Relaxed point defects in CdTi4As6O24 (P21/c)

Each is one defect in a periodic cell, named by the atoms that it adds and removes. Nearby atoms may have rearranged, and its site needn't be the most stable one. Unless it was free, the lattice is the bulk crystal's, which may come from another functional.

One O vacancy (As24Cd4O95Ti16), relaxed in r2SCAN:
139
Lattice="-0.1889 8.915 -8.9061 -0.1889 -8.915 -8.9061 -13.0122 0 -17.5681" pbc="T T T"
Ti -11.513 0.045 -32.769
O -11.948 0.859 -31.214
O -12.087 2.971 -29.59
As -11.653 1.267 -29.496
O -13.112 0.614 -28.71
Ti -11.451 4.462 -28.399
O -11.011 -2.865 -27.523
O -8.918 -1.064 -27.48
O -11.959 -5.389 -26.827
O -11.868 3.556 -26.79
As -10.016 -1.906 -26.533
O -11.109 -0.808 -25.845
O -9.196 -2.828 -25.431
As -11.807 -5.731 -25.178
O -12.047 -7.399 -25.096
O -12.047 1.514 -25.082
As -11.799 3.187 -25.142
O -10.37 -5.241 -24.518
Ti -8.581 4.468 -24.544
O -10.398 3.645 -24.388
O -13.021 -4.962 -24.287
O -13.038 3.957 -24.283
O -9.548 0.658 -24.065
Ti -11.263 -0.018 -23.934
O -6.882 0.429 -23.808
O -7.943 2.921 -23.621
O -10.902 -1.72 -23.277
As -8.193 1.319 -23.262
O -10.974 7.223 -23.193
O -8.886 5.396 -22.853
O -8.919 -3.606 -22.839
O -5.076 -1.219 -22.642
O -11.726 0.755 -22.291
As -10.002 -2.57 -22.117
As -10.003 6.372 -22.113
Cd -13.1 4.468 -22.028
O -8.523 1.21 -21.632
O -11.181 -3.475 -21.302
O -11.115 5.409 -21.265
O -9.197 -1.479 -21.16
O -9.223 7.48 -21.118
As -5.406 -1.328 -21.009
As -11.692 1.246 -20.669
O -11.84 2.932 -20.74
O -5.699 -2.925 -20.639
O -6.7 -0.413 -20.475
Ti -2.324 0.021 -20.356
O -4.037 -0.672 -20.224
Ti -8.513 0.011 -20.09
O -6.804 -5.295 -19.795
O -13.015 0.625 -19.816
O -10.395 0.675 -19.806
O -6.813 3.766 -19.826
Ti -5.062 -4.49 -19.743
Ti -5.035 4.437 -19.733
O -9.502 -5.037 -19.626
O -9.492 3.767 -19.542
Ti -11.2 4.437 -19.468
O -8.345 -7.447 -19.012
As -8.141 -5.776 -18.928
O -8.005 1.47 -18.938
O -4.329 2.833 -18.874
As -8.043 3.135 -18.894
O -10.907 -2.796 -18.68
O -8.706 -1.108 -18.539
O -2.448 0.824 -18.46
O -5.427 -3.672 -18.051
O -5.399 5.241 -18.029
As -9.891 -1.898 -17.656
As -3.548 1.895 -17.748
Cd -12.965 -0.025 -17.606
O -8.076 -5.355 -17.322
O -7.967 3.631 -17.308
O -10.942 -0.812 -16.914
O -4.696 1.084 -16.842
O -2.574 2.867 -16.753
O -9.14 -2.912 -16.568
As -5.356 -3.16 -16.471
As -5.343 5.76 -16.451
O -5.379 -1.492 -16.425
O -5.405 7.428 -16.425
Ti -2.209 -4.453 -15.908
O -3.928 -3.797 -15.79
O -3.889 5.159 -15.794
O -6.624 -3.761 -15.579
O -2.999 -0.674 -15.578
O -0.387 -0.616 -15.608
Ti -8.342 4.447 -15.611
O -6.572 5.133 -15.516
Ti -4.866 -0.033 -15.286
O -9.361 0.633 -15.157
O -6.684 0.384 -14.872
O -1.551 -2.927 -14.652
As -1.687 -1.243 -14.733
O -7.761 2.882 -14.69
As -8.008 1.27 -14.368
O -4.203 -7.422 -14.253
O -4.195 1.468 -14.224
O -2.261 -5.397 -14.088
O -2.273 3.516 -14.117
O -4.816 -1.224 -13.73
Cd -0.289 4.365 -13.355
As -3.418 -6.338 -13.27
As -3.403 2.572 -13.272
O -1.605 -0.736 -13.119
O -8.312 1.14 -12.714
O -4.503 -5.316 -12.537
O -4.499 3.581 -12.536
O -2.427 1.748 -12.156
O -2.496 -7.197 -12.137
As -5.029 -1.321 -12.085
O -5.443 -2.881 -11.705
O -6.351 -0.378 -11.531
Ti -1.946 0.085 -11.477
O -3.716 -0.656 -11.282
Ti -8.099 -0.066 -11.241
O -0.372 -3.964 -11.113
O -0.424 4.958 -11.089
O -3.018 -3.648 -10.889
O -3.072 5.293 -10.898
O -1.282 -1.512 -10.311
O -1.364 7.413 -10.298
As -1.579 -3.171 -10.225
As -1.634 5.745 -10.215
O -4.095 2.85 -9.968
O -2.213 0.853 -9.56
Cd -0.206 -0.008 -8.882
As -3.348 1.884 -8.846
O -1.455 -3.522 -8.572
O -1.513 5.387 -8.563
O -4.501 1.055 -7.969
O -2.39 2.842 -7.813
Ti -1.994 -4.43 -7.014
O -2.817 -0.689 -6.653
O -0.195 -0.619 -6.667
Ti -4.698 -0.031 -6.372
As -1.507 -1.255 -5.804
O -1.338 -2.937 -5.744
O -1.475 -0.763 -4.183
